Relaxed structures from a DFT study of these cases:
- an O vacancy with 2 N in place of 2 O beside it near the interface of amorphous Al2O3 on amorphous InGaZn4O7
- an O vacancy near the interface of amorphous Al2O3 on amorphous InGaZn4O7

They can include metastable forms and reference structures, such as a clean host or a free molecule. Learned potentials proposed many of the starting structures, and made any amorphous part.

A periodic cell (Al52Ga11In11N2O152Zn44, charge +3, net moment 1 μB), relaxed in r2SCAN:
272
Lattice="11 0 0 0 11 0 0 0 25.5228" pbc="T T T"
O 2.274 0.348 0.063
Al 3.711 1.378 0.081
Zn 3.685 4.433 0.052
Zn 0.634 1.336 0.238
O 5.646 3.969 0.162
O 8.638 7.764 0.176
Al 10.782 4.593 0.363
Zn 2.334 7 0.375
Zn 10.598 7.922 0.393
Zn 5.169 8.664 0.378
Ga 6.725 0.524 0.518
In 7.623 5.826 0.648
O 7.085 9.754 0.599
O 3.288 8.859 0.795
Zn 8.689 2.342 1.41
O 3.062 5.621 1.443
O 6.086 7.217 1.426
O 4.033 1.919 1.732
O 10.476 1.576 1.844
O 6.943 1.394 2.129
O 7.82 4.011 2.067
O 0.927 7.632 2.057
In 7.801 8.465 2.141
O 10.917 4.497 2.151
In 5.774 3.217 2.272
Zn 4.533 6.545 2.371
Zn 1.414 5.73 2.567
O 8.783 6.63 2.586
Zn 2.402 8.919 2.627
Zn 10.728 10.926 2.83
Ga 3.09 0.972 3.042
O 9.57 9.38 3.018
O 1.704 10.703 3.059
Zn 0.369 2.81 3.174
O 4.944 4.893 3.317
Zn 10.519 7.673 3.467
O 3.832 7.908 3.621
In 8.97 4.843 3.655
O 6.989 9.574 3.694
Zn 6.375 0.603 3.823
O 2.193 2.444 3.814
O 4.452 10.986 3.793
O 5.47 2.497 4.428
O 1.972 5.473 4.449
Zn 5.253 9.011 4.428
In 3.476 3.875 4.596
O 10.219 3.396 4.717
Ga 8.686 10.003 4.667
O 10.309 0.182 4.837
Zn 5.756 5.803 4.838
O 0.989 8.403 4.785
O 9.964 6.358 5.085
Zn 2.654 7.293 5.068
Zn 1.106 10.369 5.15
O 7.573 5.038 5.284
O 7.678 0.431 5.39
Zn 4.363 0.66 5.636
O 6.376 7.422 5.593
In 0.387 4.872 5.752
Zn 9.412 1.608 5.909
O 8.93 8.668 5.946
Ga 8.144 6.869 5.956
O 2.498 0.368 6.141
O 4.636 4.697 6.081
In 6.444 3.294 6.18
O 4.948 9.782 6.215
In 10.843 8.007 6.52
O 1.779 3.63 6.723
Zn 1.448 1.714 6.894
O 3.255 7.697 6.855
Zn 6.607 10.755 6.879
O 5.439 1.464 7.107
O 8.185 2.522 7.149
Zn 5.356 8.118 7.211
Zn 2.958 9.656 7.247
O 0.882 9.542 7.395
O 0.518 6.219 7.477
O 10.689 1.53 7.602
O 8.581 6.772 7.812
Zn 4.572 5.102 7.967
O 6.138 4.002 8.25
Zn 2.292 6.871 8.265
O 6.706 9.53 8.37
Zn 4.142 1.246 8.532
Zn 0.015 10.828 8.505
Zn 9.617 2.88 8.553
Ga 1.86 3.874 8.564
O 5.494 6.732 8.553
Zn 6.875 2.268 8.722
Zn 7.183 5.577 8.851
Zn 10.1 5.713 8.865
O 3.834 10.34 8.892
O 2.554 2.221 9.016
O 3.016 5.168 9.167
In 8.279 8.441 9.165
O 0.269 4.04 9.451
O 8.672 4.441 9.457
O 9.511 10.094 9.623
O 2.166 7.808 9.915
Zn 5.619 10.209 9.94
O 5.584 1.349 9.964
O 8.451 1.967 10.062
O 1.133 0.006 10.16
O 10.202 7.098 10.276
Zn 5.363 7.321 10.353
O 7.358 7.066 10.517
In 2.795 9.667 10.588
Ga 8.502 0.276 10.734
In 2.004 1.75 10.999
Ga 0.858 7.289 11.046
Ga 8.248 3.567 11.115
Zn 3.288 5.108 11.182
O 7.157 10.159 11.165
O 4.661 8.883 11.252
Zn 10.845 10.167 11.307
Ga 5.272 2.392 11.41
O 6.445 3.827 11.422
Zn 0.139 4.401 11.401
O 3.621 3.201 11.743
Zn 8.853 6.822 11.699
O 3.19 0.285 11.912
O 4.746 6.162 11.908
O 9.303 4.883 12.001
O 1.491 5.76 11.971
O 0.491 2.631 12.149
O 0.701 8.734 12.142
O 9.58 0.233 12.234
Zn 6.301 5.354 12.564
Zn 7.395 9.395 12.848
O 8.241 2.434 12.892
Zn 4.549 7.864 12.96
O 5.44 1.46 13.096
Ga 10.002 1.856 13.155
O 8.693 7.976 13.352
Al 3.875 0.487 13.488
Zn 10.636 8.453 13.74
O 2.812 7.53 13.763
Zn 4.041 3.269 13.872
Zn 9.299 5.077 13.928
Al 1.743 6.093 13.865
Ga 7.068 1.618 14.044
Zn 1.383 2.614 14.12
O 2.472 4.448 14.136
O 6.165 8.335 14.131
O 7.296 5.598 14.189
O 10.934 6.504 14.153
O 0.107 1.087 14.348
O 3.034 1.657 14.41
O 10.256 3.541 14.439
O 4.072 9.963 14.413
O 7.111 10.729 14.398
Al 7.625 7.368 14.86
O 1.049 9.448 14.87
Al 2.705 8.811 14.964
Al 5.703 9.784 15.221
N 5.25 3.329 15.439
Al 0.249 10.881 15.548
Al 5.989 5.123 15.725
O 7.766 1.704 15.798
O 4.268 5.62 15.849
O 1.682 6.155 15.816
Al 2.622 4.667 15.987
Al 0.007 6.745 16
O 9.165 7.551 15.975
O 9.594 10.252 15.968
Al 10.639 3.643 16.12
Al 7.944 10.887 16.055
O 1.393 3.265 16.171
O 6.591 6.783 16.23
O 5.411 0.235 16.508
O 3.218 8.326 16.584
O 6.896 9.311 16.578
O 10.273 5.294 16.7
Al 5.004 1.968 16.845
N 7.472 4.553 16.789
O 0.872 0.539 16.98
Al 9.726 8.856 17.064
O 0.34 8.14 17.16
O 9.728 2.818 17.32
Al 1.693 1.963 17.38
Al 3.655 6.503 17.395
Al 8.064 2.116 17.643
O 3.43 1.658 17.727
O 3.049 4.716 17.739
Al 8.869 5.365 17.754
O 7.804 0.265 17.864
Al 6.54 7.492 17.862
Al 1.947 8.601 17.922
Al 6.158 10.417 18.014
O 6.283 2.581 18.052
O 5.152 6.489 18.411
O 7.921 6.615 18.575
O 2.568 7.144 18.636
O 9.445 9.428 18.716
O 2.387 10.105 18.743
O 1.153 2.881 18.801
O 5.918 8.878 18.901
Al 3.45 0.48 19.152
Al 10.281 3.025 19.197
O 5.216 0.286 19.313
O 8.871 1.9 19.309
Al 2.518 4.103 19.299
O 9.314 4.572 19.262
Al 9.069 0.133 19.399
Al 5.817 3.166 19.677
O 3.998 3.165 19.983
O 1.291 5.22 20.049
O 0.858 8.464 19.975
O 6.571 4.738 20.072
Al 5.302 5.97 20.106
Al 10.125 8.524 20.08
O 10.785 0.244 20.249
Al 8.271 5.639 20.266
Al 2.21 6.895 20.343
Al 1.34 10.176 20.359
O 9.44 7.021 20.495
Al 5.082 8.712 20.53
O 7.799 10.755 20.6
O 2.554 0.506 20.711
O 3.7 5.655 20.676
Al 6.194 0.433 20.963
O 10.749 2.985 20.967
O 3.365 8.386 20.955
O 5.958 2.165 21.104
O 5.975 7.262 21.122
Al 0.758 4.334 21.455
O 5.341 10.032 21.634
Al 10.869 1.387 21.715
O 9.665 9.221 21.661
Al 4.251 2.726 21.811
O 2.379 3.715 22.074
O 8.473 5.598 22.09
O 1.908 6.652 22.126
Al 9.135 7.338 22.226
O 1.082 10.083 22.288
Al 8.47 10.455 22.263
Al 2.474 0.349 22.532
O 9.324 1.114 22.512
Al 3.423 5.381 22.533
O 4.065 1.194 22.716
Al 3.044 8.125 22.741
O 4.837 4.144 22.783
O 6.896 0.381 22.95
O 1.186 1.603 22.97
O 10.917 4.808 22.957
O 7.721 8.034 22.971
O 4.311 6.906 23.125
Al 6.069 7.297 23.07
O 10.54 7.521 23.3
O 7.671 3.407 23.383
Al 9.087 4.588 23.364
Al 10.731 9.349 23.361
Al 5.138 10.608 23.393
Al 7.997 1.685 23.544
O 3.34 9.901 23.493
Al 0.926 6.371 23.666
Al 1.774 3.264 23.815
O 9.056 9.973 23.918
Al 6.154 4.265 23.973
O 2.396 5.118 24.082
O 5.846 8.923 24.095
O 6.628 5.942 24.176
O 2.034 7.896 24.221
Al 7.791 8.918 24.582
O 3.17 2.766 24.765
Al 2.218 9.612 25.03
O 5.131 0.449 25.087
O 0.515 3.173 25.133
O 9.172 4.744 25.141
O 0.398 9.588 25.063
O 8.089 1.496 25.271
O 0.443 6.155 25.424

A periodic cell (Al52Ga11In11N2O152Zn44, charge +3, net moment 1 μB), relaxed in r2SCAN:
272
Lattice="11 0 0 0 11 0 0 0 25.5228" pbc="T T T"
Zn 3.64 4.423 0.033
O 2.235 0.327 0.069
Al 3.673 1.36 0.077
Zn 0.608 1.345 0.207
O 5.606 3.964 0.167
O 8.592 7.737 0.177
Al 10.742 4.588 0.358
Zn 2.308 6.966 0.367
Zn 10.561 7.902 0.379
Zn 5.137 8.64 0.383
Ga 6.701 0.509 0.516
In 7.575 5.808 0.629
O 7.054 9.737 0.603
O 3.256 8.835 0.804
Zn 8.659 2.343 1.408
O 3.03 5.598 1.457
O 6.06 7.198 1.453
O 3.998 1.893 1.738
O 10.453 1.573 1.836
O 6.915 1.386 2.129
O 7.787 4.019 2.073
O 0.897 7.618 2.083
In 7.78 8.457 2.133
O 10.877 4.49 2.156
In 5.741 3.208 2.263
Zn 4.496 6.522 2.379
Zn 1.375 5.723 2.575
O 8.778 6.652 2.635
Zn 2.376 8.896 2.62
Zn 10.716 10.918 2.8
Ga 3.056 0.957 3.049
O 9.549 9.387 3.004
O 1.68 10.678 3.082
Zn 0.329 2.802 3.175
O 4.905 4.874 3.339
Zn 10.482 7.663 3.483
O 3.809 7.893 3.641
In 8.936 4.845 3.667
O 6.964 9.591 3.692
Zn 6.342 0.603 3.823
O 2.157 2.426 3.826
O 4.416 10.973 3.826
O 5.482 2.468 4.41
Zn 5.251 8.972 4.425
O 1.935 5.473 4.471
In 3.421 3.872 4.602
Ga 8.673 9.999 4.644
O 10.176 3.376 4.729
O 10.284 0.182 4.823
O 0.939 8.373 4.829
Zn 5.716 5.788 4.857
O 9.924 6.328 5.135
Zn 2.615 7.303 5.085
Zn 1.065 10.343 5.162
O 7.533 5.033 5.304
O 7.676 0.428 5.404
O 6.321 7.405 5.634
Zn 4.333 0.611 5.666
In 0.349 4.853 5.774
Zn 9.398 1.583 5.911
O 8.886 8.658 5.904
Ga 8.101 6.87 5.996
O 4.613 4.646 6.089
O 2.471 0.321 6.167
In 6.425 3.267 6.154
O 4.995 9.77 6.208
In 10.763 7.979 6.562
O 1.752 3.613 6.726
Zn 1.46 1.691 6.944
O 3.268 7.73 6.877
Zn 6.627 10.734 6.908
O 5.412 1.438 7.101
O 8.152 2.475 7.151
Zn 5.327 8.16 7.264
Zn 2.825 9.645 7.335
O 0.798 9.544 7.39
O 0.507 6.207 7.5
O 10.659 1.52 7.576
O 8.583 6.835 7.85
Zn 4.577 5.063 7.968
O 6.17 4.003 8.232
Zn 2.286 6.831 8.253
O 6.645 9.455 8.385
O 5.496 6.711 8.531
Zn 10.972 10.826 8.54
Zn 4.127 1.195 8.553
Zn 9.647 2.873 8.555
Ga 1.849 3.857 8.573
Zn 6.866 2.249 8.713
Zn 7.198 5.594 8.849
Zn 10.121 5.742 8.942
O 3.773 10.302 8.92
O 2.526 2.182 8.985
O 3.032 5.141 9.145
O 8.687 4.432 9.357
In 8.235 8.427 9.354
O 0.28 4.034 9.487
O 9.479 10.108 9.623
O 5.605 1.314 9.93
O 2.097 7.783 9.868
Zn 5.571 10.175 9.998
O 8.438 1.97 10.073
O 1.069 0.018 10.175
O 10.143 7.096 10.383
Zn 5.347 7.273 10.362
O 7.342 6.925 10.571
In 2.712 9.61 10.645
Ga 8.445 0.267 10.713
In 2.004 1.732 11.008
Ga 8.255 3.612 11.03
Ga 0.834 7.282 11.071
O 7.209 10 11.111
Zn 3.29 5.075 11.173
O 4.633 8.849 11.219
Ga 5.309 2.352 11.413
O 6.46 3.816 11.392
Zn 10.812 10.233 11.405
Zn 0.204 4.36 11.493
O 3.642 3.177 11.705
O 3.152 0.238 11.893
O 4.713 6.156 11.897
Zn 8.826 6.748 11.907
O 9.363 4.772 11.96
O 1.539 5.766 11.973
O 0.839 8.809 12.086
O 0.479 2.562 12.17
O 9.447 0.243 12.269
Zn 6.288 5.391 12.524
O 5.509 1.275 12.922
Zn 4.693 7.899 12.986
Zn 7.56 9.607 12.963
O 8.187 2.541 13.138
Ga 9.936 1.819 13.244
O 8.861 8.157 13.343
Al 3.954 0.458 13.416
O 7.588 5.807 13.809
O 2.962 7.521 13.798
Zn 10.784 8.495 13.755
Zn 4.064 3.307 13.891
Zn 8.859 4.43 13.879
Al 1.884 6.112 13.865
Zn 1.393 2.539 14.123
O 6.291 8.382 14.105
O 2.498 4.439 14.171
O 0.222 6.649 14.223
O 0.14 0.998 14.298
O 3.094 1.645 14.33
Ga 6.868 1.776 14.313
O 4.155 9.956 14.376
O 10.359 3.505 14.456
O 7.097 10.803 14.541
Al 7.77 7.356 14.778
Al 2.793 8.851 14.936
O 1.157 9.495 14.867
N 5.368 2.689 15.228
Al 5.763 9.754 15.269
Al 0.286 10.869 15.574
O 7.993 1.694 15.872
O 4.337 5.379 15.892
Al 2.675 4.547 16.044
O 1.864 6.135 16.026
Al 0.119 6.739 16.018
O 9.243 7.541 15.973
O 9.643 10.227 15.983
Al 10.707 3.675 16.144
O 6.717 6.781 16.131
Al 8.036 10.939 16.144
O 1.446 3.207 16.188
O 5.327 0.054 16.599
Al 5.929 5.307 16.61
O 3.275 8.345 16.558
O 10.297 5.311 16.678
O 6.913 9.218 16.667
Al 4.94 1.767 16.877
O 0.884 0.518 17.011
N 7.468 4.261 16.976
Al 9.775 8.836 17.072
O 0.413 8.162 17.16
Al 3.473 6.484 17.269
O 9.901 2.796 17.358
Al 1.644 1.956 17.478
Al 8.036 2.423 17.538
Al 8.812 5.398 17.662
Al 6.619 7.635 17.728
O 3.38 1.593 17.766
O 3.066 4.673 17.816
O 7.749 0.208 17.917
Al 2.012 8.649 17.877
O 6.116 2.454 18.069
O 5.241 6.324 18.137
Al 6.146 10.371 18.079
O 7.897 6.666 18.529
O 2.638 7.21 18.646
O 9.464 9.445 18.708
O 2.355 10.103 18.786
O 1.174 2.895 18.897
O 5.816 8.8 18.901
Al 3.423 0.467 19.206
Al 10.252 3.062 19.177
O 9.311 4.632 19.202
Al 8.988 0.203 19.337
O 8.775 1.987 19.253
O 5.176 0.212 19.391
Al 2.544 4.138 19.403
Al 5.788 3.092 19.679
O 3.98 3.091 20.044
O 6.537 4.699 19.986
O 1.236 5.277 20.043
Al 5.282 5.943 19.961
O 0.826 8.444 20.048
Al 10.088 8.547 20.084
Al 8.249 5.658 20.203
O 10.737 0.274 20.252
Al 2.133 6.944 20.323
Al 1.286 10.179 20.377
O 9.39 7.045 20.485
Al 5.036 8.689 20.539
O 3.677 5.609 20.574
O 7.791 10.765 20.61
O 2.512 0.489 20.749
Al 6.176 0.394 20.99
O 10.659 3.024 20.978
O 3.329 8.382 20.975
O 5.967 2.132 21.14
O 5.922 7.202 21.057
Al 0.683 4.374 21.432
Al 10.826 1.42 21.702
O 9.643 9.22 21.681
O 5.349 9.973 21.675
Al 4.285 2.672 21.825
O 2.304 3.757 22.049
O 8.436 5.581 22.052
O 1.899 6.633 22.122
Al 9.104 7.324 22.212
O 1.044 10.083 22.321
Al 8.463 10.465 22.264
O 9.302 1.118 22.538
Al 3.381 5.359 22.484
Al 2.432 0.339 22.552
O 4.044 1.16 22.739
Al 3.02 8.102 22.745
O 4.791 4.116 22.787
O 6.872 0.36 22.976
O 1.153 1.617 22.965
O 10.874 4.826 22.963
Al 6.039 7.258 23.032
O 7.681 8.004 22.955
O 4.288 6.873 23.093
Al 9.042 4.589 23.344
O 10.506 7.506 23.303
O 7.629 3.401 23.39
Al 10.693 9.336 23.362
Al 5.111 10.573 23.409
Al 7.962 1.681 23.548
O 3.312 9.877 23.511
Al 0.897 6.359 23.66
Al 1.736 3.271 23.79
O 9.016 9.95 23.928
Al 6.112 4.248 23.968
O 2.373 5.112 24.083
O 5.817 8.882 24.11
O 6.592 5.922 24.167
O 2.01 7.874 24.225
Al 7.744 8.891 24.566
O 3.12 2.747 24.764
Al 2.183 9.588 25.031
O 5.098 0.424 25.105
O 0.481 3.178 25.124
O 9.134 4.74 25.133
O 0.363 9.559 25.075
O 8.057 1.495 25.279
O 0.416 6.147 25.431

A periodic cell (Al52Ga11In11N2O152Zn44, charge +3, net moment 1 μB), relaxed in r2SCAN:
272
Lattice="11 0 0 0 11 0 0 0 25.5228" pbc="T T T"
Zn 3.692 4.417 0.045
O 2.288 0.325 0.097
Al 3.723 1.358 0.092
Zn 0.647 1.326 0.22
O 5.649 3.952 0.171
O 8.649 7.75 0.197
Zn 2.383 6.955 0.331
Al 10.798 4.582 0.358
Zn 10.62 7.908 0.384
Zn 5.181 8.651 0.373
Ga 6.747 0.518 0.518
In 7.631 5.821 0.64
O 7.104 9.746 0.607
O 3.299 8.83 0.8
Zn 8.697 2.35 1.412
O 3.068 5.604 1.457
O 6.094 7.211 1.454
O 10.485 1.571 1.842
O 4.038 1.893 1.753
O 6.953 1.387 2.135
O 7.82 4.022 2.075
O 0.911 7.63 2.086
In 7.806 8.465 2.145
O 10.92 4.491 2.153
In 5.778 3.211 2.27
Zn 4.532 6.535 2.381
Zn 1.404 5.74 2.562
O 8.791 6.647 2.641
Zn 2.396 8.901 2.606
Zn 10.723 10.921 2.816
Ga 3.073 0.959 3.049
O 9.563 9.386 3.032
O 1.696 10.679 3.086
Zn 0.347 2.811 3.18
O 4.927 4.879 3.339
Zn 10.499 7.661 3.486
O 3.82 7.897 3.642
In 8.941 4.847 3.683
O 6.978 9.597 3.702
Zn 6.357 0.615 3.833
O 2.176 2.43 3.822
O 4.43 10.983 3.84
O 5.522 2.476 4.407
Zn 5.261 8.979 4.424
O 1.944 5.48 4.468
In 3.432 3.881 4.587
O 10.18 3.381 4.727
Ga 8.679 9.998 4.668
O 10.285 0.185 4.84
O 0.946 8.381 4.837
Zn 5.721 5.787 4.868
O 9.928 6.336 5.144
Zn 2.622 7.31 5.084
Zn 1.071 10.352 5.155
O 7.538 5.037 5.32
O 7.681 0.427 5.428
O 6.318 7.409 5.638
Zn 4.318 0.601 5.681
In 0.355 4.859 5.772
Zn 9.393 1.586 5.934
O 8.879 8.656 5.938
Ga 8.094 6.867 6.012
O 4.609 4.641 6.091
O 2.455 0.324 6.18
In 6.423 3.265 6.169
O 4.988 9.765 6.209
In 10.769 7.98 6.561
O 1.727 3.619 6.74
O 3.247 7.734 6.887
Zn 6.613 10.735 6.916
Zn 1.456 1.69 6.995
O 5.396 1.436 7.112
O 8.14 2.478 7.179
Zn 5.305 8.153 7.259
Zn 2.799 9.645 7.344
O 0.782 9.54 7.414
O 0.488 6.207 7.512
O 10.637 1.526 7.595
O 8.544 6.805 7.871
Zn 4.549 5.051 7.974
O 6.145 3.995 8.243
Zn 2.266 6.838 8.27
O 6.614 9.449 8.388
O 5.468 6.706 8.525
Zn 10.927 10.823 8.534
Zn 4.101 1.204 8.562
Zn 9.62 2.867 8.594
Ga 1.814 3.87 8.587
Zn 6.838 2.247 8.739
Zn 7.169 5.57 8.882
Zn 10.089 5.724 8.932
O 3.746 10.308 8.921
O 2.474 2.17 8.953
O 3.002 5.15 9.147
In 8.194 8.414 9.344
O 8.662 4.416 9.43
O 0.249 4.037 9.518
O 9.438 10.101 9.624
O 2.07 7.797 9.887
O 5.574 1.293 9.95
Zn 5.541 10.172 9.995
O 8.403 1.949 10.102
O 1.034 0.028 10.167
Zn 5.275 7.284 10.337
O 10.115 7.096 10.361
O 7.284 6.91 10.587
In 2.682 9.63 10.646
Ga 8.403 0.244 10.735
In 1.941 1.751 11.001
Ga 8.202 3.572 11.091
Ga 0.802 7.287 11.079
O 7.183 9.956 11.113
Zn 3.215 5.061 11.204
O 4.601 8.861 11.223
Ga 5.22 2.34 11.419
O 6.393 3.789 11.363
Zn 10.772 10.243 11.378
Zn 0.095 4.39 11.534
O 3.547 3.152 11.618
Zn 8.816 6.773 11.846
O 3.102 0.251 11.898
O 4.651 6.17 11.863
O 9.228 4.826 12.047
O 1.465 5.761 11.974
O 0.741 8.809 12.093
O 0.386 2.576 12.16
O 9.409 0.215 12.29
Zn 6.223 5.367 12.444
O 5.419 1.34 12.985
Zn 4.626 7.886 12.977
Zn 7.483 9.538 12.96
O 8.153 2.547 13.104
Ga 9.891 1.809 13.243
Al 3.872 0.47 13.44
O 8.723 8.012 13.384
O 2.885 7.548 13.751
Zn 10.716 8.495 13.755
Zn 8.73 4.412 13.936
Al 1.816 6.121 13.895
Zn 4.064 3.24 13.993
Zn 1.353 2.594 14.1
O 2.511 4.44 14.116
O 7.173 5.552 14.111
O 6.209 8.346 14.142
O 0.108 6.654 14.169
O 0.086 1.048 14.332
Ga 6.806 1.878 14.341
O 3.006 1.64 14.354
O 4.115 9.976 14.397
O 10.292 3.562 14.474
O 7.072 10.812 14.465
Al 7.665 7.342 14.862
Al 2.766 8.834 14.945
O 1.134 9.505 14.855
Al 5.731 9.795 15.246
N 5.537 3.088 15.271
Al 0.284 10.882 15.57
Al 6.011 4.997 15.671
O 7.982 1.675 15.872
O 4.321 5.528 15.859
O 1.779 6.144 15.858
Al 2.674 4.638 15.998
Al 0.082 6.744 15.977
O 9.187 7.508 16.006
O 9.639 10.204 15.963
Al 8.008 10.892 16.058
O 1.441 3.257 16.16
Al 10.699 3.693 16.151
O 6.635 6.695 16.203
O 5.452 0.202 16.548
O 3.294 8.335 16.555
O 6.909 9.244 16.605
N 7.574 4.555 16.709
Al 5.086 1.954 16.813
O 10.374 5.325 16.755
O 0.898 0.563 16.993
O 0.404 8.159 17.128
Al 9.764 8.82 17.07
Al 1.74 1.977 17.394
O 9.818 2.851 17.359
Al 3.686 6.472 17.366
Al 8.151 2.095 17.65
O 3.486 1.653 17.705
Al 8.913 5.405 17.734
O 3.094 4.691 17.759
Al 6.569 7.497 17.811
O 7.846 0.214 17.894
Al 2.022 8.602 17.86
O 6.343 2.573 18.044
Al 6.203 10.389 18.032
O 5.178 6.498 18.388
O 7.936 6.623 18.575
O 2.603 7.149 18.612
O 9.505 9.402 18.726
O 2.414 10.089 18.735
O 1.214 2.881 18.828
O 5.95 8.861 18.922
Al 3.486 0.472 19.135
Al 10.323 3.042 19.189
O 5.25 0.272 19.326
O 8.939 1.873 19.309
Al 2.569 4.117 19.332
O 9.321 4.576 19.252
Al 9.108 0.105 19.397
Al 5.86 3.148 19.665
O 4.041 3.138 19.999
O 1.3 5.231 20.043
O 0.892 8.427 20.026
O 6.584 4.731 20.066
Al 5.318 5.966 20.074
Al 10.161 8.505 20.098
Al 8.278 5.638 20.248
O 10.825 0.214 20.27
Al 2.205 6.911 20.319
Al 1.383 10.147 20.357
O 9.46 7.008 20.507
Al 5.111 8.699 20.531
O 3.712 5.631 20.648
O 7.839 10.746 20.615
O 2.596 0.477 20.708
Al 6.225 0.412 20.949
O 10.765 2.99 20.972
O 3.391 8.38 20.955
O 6.013 2.149 21.105
O 5.987 7.238 21.129
Al 0.766 4.347 21.448
O 5.38 10.015 21.645
Al 10.893 1.386 21.704
O 9.692 9.206 21.68
Al 4.317 2.7 21.803
O 2.381 3.726 22.074
O 8.477 5.585 22.09
O 1.931 6.638 22.122
Al 9.15 7.32 22.232
O 1.129 10.049 22.305
Al 8.502 10.452 22.273
Al 2.507 0.333 22.522
O 9.357 1.109 22.529
Al 3.434 5.368 22.514
O 4.098 1.183 22.72
Al 3.06 8.115 22.731
O 4.851 4.126 22.789
O 6.926 0.366 22.975
O 1.216 1.586 22.964
O 10.929 4.81 22.961
O 7.739 8.009 22.986
O 4.324 6.891 23.125
Al 6.083 7.279 23.062
O 10.552 7.505 23.318
O 7.686 3.397 23.398
Al 9.1 4.581 23.36
Al 10.755 9.333 23.358
Al 5.168 10.599 23.394
O 3.372 9.892 23.508
Al 8.023 1.677 23.55
Al 0.94 6.359 23.659
Al 1.793 3.247 23.801
O 9.078 9.956 23.93
Al 6.165 4.25 23.977
O 2.42 5.111 24.091
O 5.869 8.907 24.105
O 6.63 5.929 24.193
O 2.051 7.888 24.216
Al 7.807 8.904 24.583
O 3.172 2.743 24.778
Al 2.236 9.598 25.027
O 5.148 0.438 25.101
O 0.526 3.161 25.123
O 9.187 4.741 25.144
O 0.416 9.575 25.07
O 8.113 1.493 25.282
O 0.471 6.145 25.432
